Relaxed crystal structures

BaWO4 (P21/c), relaxed in r2SCAN+rVV10:
{"group": "P2_1/c", "cell": {"a": 7.48, "b": 7.109, "c": 14.725, "beta": 117.24}, "sites": [["Ba", "4e", 0.0003, 0.1549, 0.1587], ["Ba", "4e", 0.4974, 0.5566, 0.8576], ["W", "4e", 0.0088, 0.1591, 0.4189], ["W", "4e", 0.4322, 0.5506, 0.5863], ["O", "4e", 0.1232, 0.0752, 0.576], ["O", "4e", 0.1443, 0.7458, 0.7071], ["O", "4e", 0.1607, 0.1316, 0.9766], ["O", "4e", 0.1808, 0.0259, 0.3911], ["O", "4e", 0.2304, 0.7291, 0.5504], ["O", "4e", 0.3883, 0.0894, 0.1753], ["O", "4e", 0.3599, 0.1824, 0.8275], ["O", "4e", 0.423, 0.6392, 0.4476]]}

YAgW2O8 (C2/m), relaxed in r2SCAN+rVV10:
{"group": "C2/m", "cell": {"a": 9.824, "b": 10.681, "c": 7.178, "beta": 127.06}, "sites": [["Ag", "4i", 0.1821, 0, 0.5176], ["Y", "4g", 0, 0.1932, 0], ["W", "4h", 0, 0.3331, 0.5], ["W", "4i", 0.2937, 0, 0.0293], ["O", "4i", 0.059, 0, 0.8664], ["O", "4i", 0.4769, 0, 0.6625], ["O", "8j", 0.0499, 0.2325, 0.3533], ["O", "8j", 0.1717, 0.3696, 0.0914], ["O", "8j", 0.2254, 0.3757, 0.7542]]}

LaWBO6 (P21), relaxed in r2SCAN+rVV10:
{"group": "P2_1", "cell": {"a": 6.012, "b": 4.083, "c": 9.433, "beta": 99.95}, "sites": [["La", "2a", 0.1428, 0, 0.1977], ["W", "2a", 0.2888, 0.9364, 0.6451], ["B", "2a", 0.3833, 0.4162, 0.0014], ["O", "2a", 0.0618, 0.0112, 0.7472], ["O", "2a", 0.1748, 0.5181, 0.0045], ["O", "2a", 0.2303, 0.0145, 0.4582], ["O", "2a", 0.2832, 0.5024, 0.6592], ["O", "2a", 0.4244, 0.5169, 0.2694], ["O", "2a", 0.4358, 0.09, 0.0338]]}

NaInW2O8 (P2/c), relaxed in r2SCAN+rVV10:
{"group": "P2/c", "cell": {"a": 10.02, "b": 5.797, "c": 5.022, "beta": 91.04}, "sites": [["Na", "2e", 0, 0.1827, 0.25], ["In", "2f", 0.5, 0.1876, 0.25], ["W", "4g", 0.2532, 0.3202, 0.7532], ["O", "4g", 0.1392, 0.1272, 0.6189], ["O", "4g", 0.1632, 0.4057, 0.0596], ["O", "4g", 0.3661, 0.3966, 0.4521], ["O", "4g", 0.3818, 0.1218, 0.8962]]}

CaCdW2O8 (I-4), relaxed in r2SCAN+rVV10:
{"group": "I-4", "cell": {"a": 5.188, "c": 11.158}, "sites": [["Ca", "2a", 0, 0, 0], ["Cd", "2c", 0, 0.5, 0.25], ["W", "2b", 0, 0, 0.5], ["W", "2d", 0, 0.5, 0.75], ["O", "8g", 0.1572, 0.2425, 0.4122], ["O", "8g", 0.1599, 0.7412, 0.8373]]}

CaCdW2O8 (I-4), relaxed in r2SCAN:
{"group": "I-4", "cell": {"a": 5.213, "c": 11.234}, "sites": [["Ca", "2a", 0, 0, 0], ["Cd", "2c", 0, 0.5, 0.25], ["W", "2b", 0, 0, 0.5], ["W", "2d", 0, 0.5, 0.75], ["O", "8g", 0.1547, 0.2425, 0.4129], ["O", "8g", 0.1576, 0.7411, 0.8367]]}

Ca2YW2O8(AsO4) (I41/a), relaxed in r2SCAN+rVV10:
{"group": "I4_1/a", "origin": 2, "cell": {"a": 5.125, "c": 33.755}, "sites": [["Ca", "8e", 0, 0.25, 0.4592], ["Y", "4a", 0, 0.25, 0.125], ["W", "8e", 0, 0.25, 0.2977], ["As", "4b", 0, 0.25, 0.625], ["O", "16f", 0.136, 0.0086, 0.2663], ["O", "16f", 0.1607, 0.4737, 0.071], ["O", "16f", 0.1862, 0.0428, 0.5974]]}
